Relaxed structures: CsLiCd3O4

One point defect at a time was put into CsLiCd3O4: O vacancy (site 3 of 4); Cd vacancy (site 1 of 3); Cd vacancy (site 3 of 3). The perfect cell has 27 atoms. Its lattice was held, and the atoms relaxed.

CsLiCd3O4 (Cm), relaxed in r2SCAN:
{"group": "Cm", "cell": {"a": 12.16, "b": 3.786, "c": 8.547, "beta": 133.01}, "sites": [["Cd", "2a", 0.1292, 0.5, 0.7783], ["Cd", "2a", 0.2967, 0.5, 0.4587], ["Cd", "2a", 0.3793, 0, 0.22], ["Cs", "2a", 0.4998, 0.5, 0.9994], ["Li", "2a", 0.1996, 0, 0.5969], ["O", "2a", 0.1213, 0.5, 0.4772], ["O", "2a", 0.2501, 0, 0.8676], ["O", "2a", 0.2635, 0.5, 0.1756], ["O", "2a", 0.395, 0, 0.6355]]}

A neutral O vacancy (site 3 of 4) in CsLiCd3O4 (Cm), 27-atom cell, relaxed in r2SCAN:
26
Lattice="6.0801 -5.679 0.0092 -6.0801 -5.679 -0.0092 -0.2409 -5.679 -6.2504" pbc="T T T"
Cs -0.263 -13.323 -6.156
Cs -0.263 -9.393 -6.156
O 1.961 -11.358 -5.449
O -3.998 -9.453 -5.381
O 2.082 -7.584 -5.371
Cd -3.005 -11.358 -5.025
Cd 3.046 -9.55 -4.917
Cd -3.034 -7.487 -4.926
O -1.088 -11.358 -3.983
O 5.025 -9.519 -3.886
O -1.055 -7.518 -3.895
Li -5.047 -9.204 -3.8
Li 1.033 -7.833 -3.79
Li 1.024 -11.358 -3.726
O 1.253 -9.529 -2.931
O -4.827 -7.508 -2.94
Cd -1.008 -9.48 -2.836
Cd 5.072 -7.557 -2.826
Cd -0.469 -5.679 -2.712
Cd 2.414 -5.679 -1.521
Cd 2.79 -9.485 -1.408
Cd -3.29 -7.552 -1.417
O -2.302 -9.533 -1.11
O 3.779 -7.504 -1.101
O -2.1 -5.679 -1.124
Cs -0.015 -11.358 -0.04

A neutral O vacancy (site 3 of 4) in CsLiCd3O4 (Cm), 27-atom cell, relaxed in PBEsol:
26
Lattice="6.0425 -5.6238 -0.0103 -6.0425 -5.6238 0.0103 -0.2193 -5.6238 -6.2466" pbc="T T T"
Cs -0.249 -13.185 -6.134
Cs -0.249 -9.31 -6.134
O 1.954 -11.248 -5.47
O -3.973 -9.361 -5.382
O 2.07 -7.51 -5.392
Cd -2.97 -11.248 -5.01
Cd 3.046 -9.455 -4.924
Cd -2.997 -7.416 -4.914
O -1.059 -11.248 -3.988
O 5.016 -9.431 -3.916
O -1.027 -7.44 -3.905
Li -4.997 -9.131 -3.781
Li 1.045 -7.74 -3.791
Li 1.036 -11.248 -3.726
O 1.264 -9.436 -2.948
O -4.778 -7.436 -2.938
Cd -0.985 -9.384 -2.819
Cd 5.057 -7.487 -2.83
Cd -0.467 -5.624 -2.695
Cd 2.395 -5.624 -1.53
Cd 2.766 -9.392 -1.413
Cd -3.277 -7.479 -1.402
O -2.275 -9.446 -1.103
O 3.767 -7.425 -1.114
O -2.073 -5.624 -1.105
Cs 6.018 -5.624 -0.026

A neutral Cd vacancy (site 1 of 3) in CsLiCd3O4 (Cm), 27-atom cell, spin-polarized, relaxed in r2SCAN:
26
Lattice="6.0801 -5.679 0.0092 -6.0801 -5.679 -0.0092 -0.2409 -5.679 -6.2504" pbc="T T T"
O -4.089 -9.47 -5.397
O 1.992 -7.567 -5.387
O 2.256 -11.358 -5.059
Cd 3.105 -9.418 -5.066
Cd -2.975 -7.619 -5.075
Cd -3.122 -11.358 -4.9
O -1.115 -11.358 -4.028
O 5.016 -9.419 -3.964
O -1.064 -7.618 -3.973
Li -5.107 -9.33 -3.754
Li 0.973 -7.707 -3.745
Li 1.125 -11.358 -3.578
O 1.151 -5.679 -3.102
Cd -1.142 -5.679 -2.999
Cd -1.068 -9.53 -2.855
O -4.901 -7.556 -2.856
O 1.179 -9.481 -2.847
Cd 5.012 -7.508 -2.846
Cd 2.72 -9.503 -1.382
Cd -3.36 -7.534 -1.391
O -2.186 -5.679 -1.114
O -2.007 -9.191 -0.983
O 4.073 -7.846 -0.974
Cs -0.08 -11.358 -0.085
Cs 0.193 -7.45 -0.097
Cs 0.193 -3.908 -0.097

A neutral Cd vacancy (site 1 of 3) in CsLiCd3O4 (Cm), 27-atom cell, spin-polarized, relaxed in PBEsol:
26
Lattice="6.0425 -5.6238 -0.0103 -6.0425 -5.6238 0.0103 -0.2193 -5.6238 -6.2466" pbc="T T T"
O -4.035 -9.364 -5.415
O 2.007 -7.508 -5.425
O 2.137 -11.248 -5.142
Cd 3.082 -9.366 -5.081
Cd -2.96 -7.505 -5.071
Cd -3.178 -11.248 -4.711
O -1.12 -11.248 -4.004
O 4.974 -9.315 -4.01
O -1.068 -7.557 -3.999
Li -5.039 -9.28 -3.722
Li 1.004 -7.592 -3.732
Li 1.122 -11.248 -3.572
O 1.186 -5.624 -3.172
Cd -0.965 -5.624 -2.977
O 1.194 -9.384 -2.862
O -4.848 -7.487 -2.851
Cd -1.038 -9.423 -2.833
Cd 5.005 -7.448 -2.844
Cd 2.716 -9.409 -1.391
Cd -3.327 -7.462 -1.381
O -2.144 -5.624 -1.212
O -1.967 -9.101 -0.969
O 4.075 -7.771 -0.979
Cs -0.055 -11.248 -0.06
Cs 0.143 -7.375 -0.044
Cs 0.143 -3.873 -0.044

A neutral Cd vacancy (site 3 of 3) in CsLiCd3O4 (Cm), 27-atom cell, spin-polarized, relaxed in r2SCAN:
26
Lattice="6.0801 -5.679 0.0092 -6.0801 -5.679 -0.0092 -0.2409 -5.679 -6.2504" pbc="T T T"
Cs -0.349 -13.251 -5.989
O 1.971 -11.307 -5.412
O -4.109 -9.516 -5.422
O 2.086 -7.572 -5.431
Cd -3.161 -7.572 -4.911
Cd -3.085 -11.345 -4.792
Cd 2.995 -9.478 -4.783
O -1.083 -11.204 -4.026
O 4.997 -9.619 -4.017
O -1.084 -7.572 -4.033
Li 1.073 -7.572 -3.764
Li 0.935 -11.411 -3.726
Li -5.145 -9.412 -3.735
O -4.472 -7.572 -3.141
O 1.335 -9.443 -2.986
O 1.335 -5.701 -2.986
Cd -0.922 -9.407 -2.874
Cd -0.922 -5.737 -2.874
Cd 2.77 -9.446 -1.386
Cd -3.252 -7.572 -1.372
Cd 2.77 -5.698 -1.386
O -2.159 -9.491 -1.102
O -2.159 -5.653 -1.102
O 3.754 -7.572 -0.761
Cs 0.001 -11.418 -0.159
Cs 0.001 -3.727 -0.159

A neutral Cd vacancy (site 3 of 3) in CsLiCd3O4 (Cm), 27-atom cell, spin-polarized, relaxed in PBEsol:
26
Lattice="6.0425 -5.6238 -0.0103 -6.0425 -5.6238 0.0103 -0.2193 -5.6238 -6.2466" pbc="T T T"
Cs -0.341 -13.122 -5.974
O 2.08 -7.498 -5.454
O 1.955 -11.19 -5.43
O -4.087 -9.431 -5.419
Cd -3.122 -7.498 -4.898
Cd -3.049 -11.234 -4.77
Cd 2.994 -9.386 -4.781
O -1.046 -11.098 -4.057
O 4.997 -9.522 -4.068
O -1.052 -7.498 -4.032
Li 1.077 -7.498 -3.761
Li 0.948 -11.301 -3.722
Li -5.095 -9.32 -3.712
O -4.415 -7.498 -3.137
O 1.347 -9.354 -2.994
O 1.347 -5.642 -2.994
Cd -0.91 -9.331 -2.875
Cd -0.91 -5.666 -2.875
Cd 2.738 -9.355 -1.377
Cd -3.238 -7.498 -1.364
Cd 2.738 -5.642 -1.377
O -2.127 -9.401 -1.103
O -2.127 -5.596 -1.103
O 3.743 -7.498 -0.757
Cs -0.012 -11.301 -0.119
Cs -0.012 -3.695 -0.119
